Relaxed structures: F-43m CuI(110) on P63/mmc MoSe2(0001)

4 cells of CuI(110) on 10 of MoSe2(0001), with [001] along [1-100]; the film is strained by −2.2% and −4.2% in the plane and +3.6% along its normal. The learned potential PET-MAD placed the film on the substrate, for up to three pairs of terminations. DFT then relaxed up to 6 Å on each side of the interface, with the rest of the substrate held and the rest of the film rigid, and the same atoms of each slab alone.

The interface (36 Cu, 36 I, 40 Mo and 80 Se atoms), relaxed in r2SCAN+rVV10:
192
Lattice="0 5.733 0 -16.5498 0 0 0 0 57.6" pbc="T T F"
Se -14.89 0.955 6.549
Se -11.58 0.955 6.549
Se -8.27 0.955 6.549
Se -4.96 0.955 6.549
Se -1.65 0.955 6.549
Se -16.545 3.822 6.549
Se -13.235 3.822 6.549
Se -9.925 3.822 6.549
Se -6.615 3.822 6.549
Se -3.305 3.822 6.549
Mo -16.547 1.91 8.204
Mo -13.237 1.91 8.204
Mo -9.927 1.91 8.204
Mo -6.617 1.91 8.204
Mo -3.307 1.91 8.204
Mo -14.892 4.777 8.204
Mo -11.582 4.777 8.204
Mo -8.272 4.777 8.204
Mo -4.962 4.777 8.204
Mo -1.652 4.777 8.204
Se -14.892 0.954 9.852
Se -11.582 0.954 9.852
Se -8.273 0.954 9.852
Se -4.963 0.954 9.852
Se -1.653 0.954 9.852
Se -16.547 3.821 9.852
Se -13.237 3.821 9.852
Se -9.928 3.821 9.852
Se -6.617 3.821 9.852
Se -3.308 3.821 9.852
Se -13.24 1.911 13.137
Se -9.93 1.911 13.137
Se -6.62 1.911 13.137
Se -3.31 1.911 13.137
Se 0 1.911 13.137
Se -14.895 4.777 13.137
Se -11.585 4.777 13.137
Se -8.275 4.777 13.137
Se -4.965 4.777 13.137
Se -1.655 4.777 13.137
Mo -14.895 0.956 14.797
Mo -11.585 0.956 14.797
Mo -8.275 0.956 14.797
Mo -4.965 0.956 14.797
Mo -1.655 0.956 14.797
Mo -13.24 3.822 14.797
Mo -9.93 3.822 14.797
Mo -6.62 3.822 14.797
Mo -3.31 3.822 14.797
Mo 0 3.822 14.797
Se -13.24 1.911 16.456
Se -9.93 1.911 16.456
Se -6.62 1.911 16.456
Se -3.31 1.911 16.456
Se 0 1.911 16.456
Se -14.895 4.777 16.456
Se -11.585 4.777 16.456
Se -8.275 4.777 16.456
Se -4.965 4.777 16.456
Se -1.655 4.777 16.456
Se -14.895 0.956 19.7
Se -11.585 0.956 19.7
Se -8.275 0.956 19.7
Se -4.965 0.956 19.7
Se -1.655 0.956 19.7
Se -13.24 3.822 19.7
Se -9.93 3.822 19.7
Se -6.62 3.822 19.7
Se -3.31 3.822 19.7
Se 0 3.822 19.7
Mo -13.24 1.911 21.36
Mo -9.93 1.911 21.36
Mo -6.62 1.911 21.36
Mo -3.31 1.911 21.36
Mo 0 1.911 21.36
Mo -14.895 4.777 21.36
Mo -11.585 4.777 21.36
Mo -8.275 4.777 21.36
Mo -4.965 4.777 21.36
Mo -1.655 4.777 21.36
Se -14.895 0.956 23.019
Se -11.585 0.956 23.019
Se -8.275 0.956 23.019
Se -4.965 0.956 23.019
Se -1.655 0.956 23.019
Se -13.24 3.822 23.019
Se -9.93 3.822 23.019
Se -6.62 3.822 23.019
Se -3.31 3.822 23.019
Se 0 3.822 23.019
Se -13.243 1.918 26.282
Se -9.933 1.928 26.28
Se -6.622 1.932 26.28
Se -3.311 1.925 26.282
Se -0.002 1.917 26.283
Se -14.898 4.789 26.278
Se -11.588 4.793 26.278
Se -8.277 4.799 26.278
Se -4.967 4.797 26.279
Se -1.657 4.791 26.278
Mo -14.897 0.964 27.943
Mo -11.587 0.969 27.94
Mo -8.277 0.975 27.937
Mo -4.968 0.973 27.938
Mo -1.658 0.967 27.942
Mo -13.242 3.831 27.933
Mo -9.932 3.842 27.934
Mo -6.623 3.846 27.935
Mo -3.313 3.839 27.935
Mo -0.003 3.83 27.933
Se -13.239 1.924 29.599
Se -9.929 1.935 29.589
Se -6.623 1.939 29.586
Se -3.316 1.931 29.593
Se -0.004 1.922 29.601
Se -14.898 4.778 29.587
Se -11.592 4.787 29.591
Se -8.279 4.797 29.597
Se -4.964 4.795 29.596
Se -1.653 4.783 29.59
I -10.629 0.546 33.032
I -6.49 0.512 33.034
I -14.758 0.594 33.041
I -2.353 0.554 33.039
Cu -8.554 1.354 34.221
Cu -0.287 1.265 34.325
Cu -12.683 1.185 34.391
Cu -4.429 1.158 34.379
Cu -14.759 5.22 35.322
Cu -10.673 5.205 35.329
Cu -6.438 5.186 35.337
Cu -2.378 5.201 35.33
I -12.709 3.513 35.483
I -8.562 3.545 35.492
I -4.413 3.485 35.481
I -0.286 3.539 35.488
Cu -12.698 2.119 37.619
Cu -8.561 2.133 37.618
Cu -4.424 2.111 37.631
Cu -0.286 2.128 37.613
I -14.769 0.594 37.663
I -10.626 0.595 37.66
I -6.497 0.59 37.66
I -2.351 0.589 37.663
I -12.699 3.442 39.845
I -8.561 3.442 39.845
I -4.424 3.442 39.845
I -0.286 3.442 39.845
Cu -14.768 4.955 39.845
Cu -10.63 4.955 39.845
Cu -6.493 4.955 39.845
Cu -2.355 4.955 39.845
I -14.767 0.576 42.037
I -10.63 0.576 42.037
I -6.492 0.576 42.037
I -2.355 0.576 42.037
Cu -12.699 2.088 42.037
Cu -8.561 2.088 42.037
Cu -4.424 2.088 42.037
Cu -0.286 2.088 42.037
I -12.699 3.442 44.229
I -8.561 3.442 44.229
I -4.424 3.442 44.229
I -0.286 3.442 44.229
Cu -14.768 4.955 44.23
Cu -10.63 4.955 44.23
Cu -6.493 4.955 44.23
Cu -2.355 4.955 44.23
I -14.766 0.599 46.403
I -10.629 0.599 46.403
I -6.491 0.599 46.403
I -2.354 0.599 46.403
Cu -12.696 2.129 46.454
Cu -8.559 2.129 46.454
Cu -4.421 2.129 46.454
Cu -0.284 2.129 46.454
I -12.693 3.539 48.57
I -8.556 3.539 48.57
I -4.418 3.539 48.57
I -0.281 3.539 48.57
Cu -14.757 5.244 48.759
Cu -10.62 5.244 48.759
Cu -6.482 5.244 48.759
Cu -2.345 5.244 48.759
Cu -12.716 1.28 49.776
Cu -8.578 1.28 49.776
Cu -4.441 1.28 49.776
Cu -0.303 1.28 49.776
I -14.783 0.561 51.062
I -10.646 0.561 51.062
I -6.508 0.561 51.062
I -2.371 0.561 51.062

The strained slab of F-43m CuI(110) alone (36 Cu and 36 I atoms), relaxed in r2SCAN+rVV10:
72
Lattice="0 5.733 0 -16.5498 0 0 0 0 32" pbc="T T F"
I -14.808 0.548 6.978
I -6.537 0.545 6.969
I -10.676 0.571 7.019
I -2.403 0.564 7.02
Cu -12.767 1.365 8.218
Cu -4.501 1.391 8.19
Cu -8.589 1.128 8.378
Cu -0.315 1.137 8.374
Cu -14.793 5.236 9.283
Cu -10.548 5.195 9.293
Cu -6.531 5.237 9.279
Cu -2.267 5.188 9.294
I -8.545 3.483 9.466
I -0.264 3.483 9.47
I -12.694 3.563 9.486
I -4.423 3.568 9.485
I -14.762 0.582 11.645
I -10.636 0.578 11.643
I -6.487 0.583 11.642
I -2.361 0.579 11.641
Cu -12.697 2.112 11.576
Cu -8.564 2.091 11.594
Cu -4.421 2.114 11.576
Cu -0.289 2.089 11.596
I -12.701 3.42 13.813
I -8.564 3.42 13.813
I -4.426 3.42 13.813
I -0.289 3.42 13.813
Cu -14.77 4.933 13.814
Cu -10.633 4.933 13.814
Cu -6.495 4.933 13.814
Cu -2.358 4.933 13.814
I -14.77 0.553 16.005
I -10.632 0.553 16.005
I -6.495 0.553 16.005
I -2.357 0.553 16.005
Cu -12.701 2.066 16.006
Cu -8.564 2.066 16.006
Cu -4.426 2.066 16.006
Cu -0.289 2.066 16.006
I -12.701 3.42 18.198
I -8.564 3.42 18.198
I -4.426 3.42 18.198
I -0.289 3.42 18.198
Cu -14.77 4.933 18.198
Cu -10.633 4.933 18.198
Cu -6.495 4.933 18.198
Cu -2.358 4.933 18.198
I -14.768 0.577 20.372
I -10.631 0.577 20.372
I -6.494 0.577 20.372
I -2.356 0.577 20.372
Cu -12.698 2.107 20.422
Cu -8.561 2.107 20.422
Cu -4.423 2.107 20.422
Cu -0.286 2.107 20.422
I -12.695 3.516 22.539
I -8.558 3.516 22.539
I -4.421 3.516 22.539
I -0.283 3.516 22.539
Cu -14.76 5.222 22.728
Cu -10.622 5.222 22.728
Cu -6.485 5.222 22.728
Cu -2.347 5.222 22.728
Cu -12.718 1.257 23.745
Cu -8.581 1.257 23.745
Cu -4.443 1.257 23.745
Cu -0.306 1.257 23.745
I -14.786 0.539 25.031
I -10.648 0.539 25.031
I -6.511 0.539 25.031
I -2.373 0.539 25.031
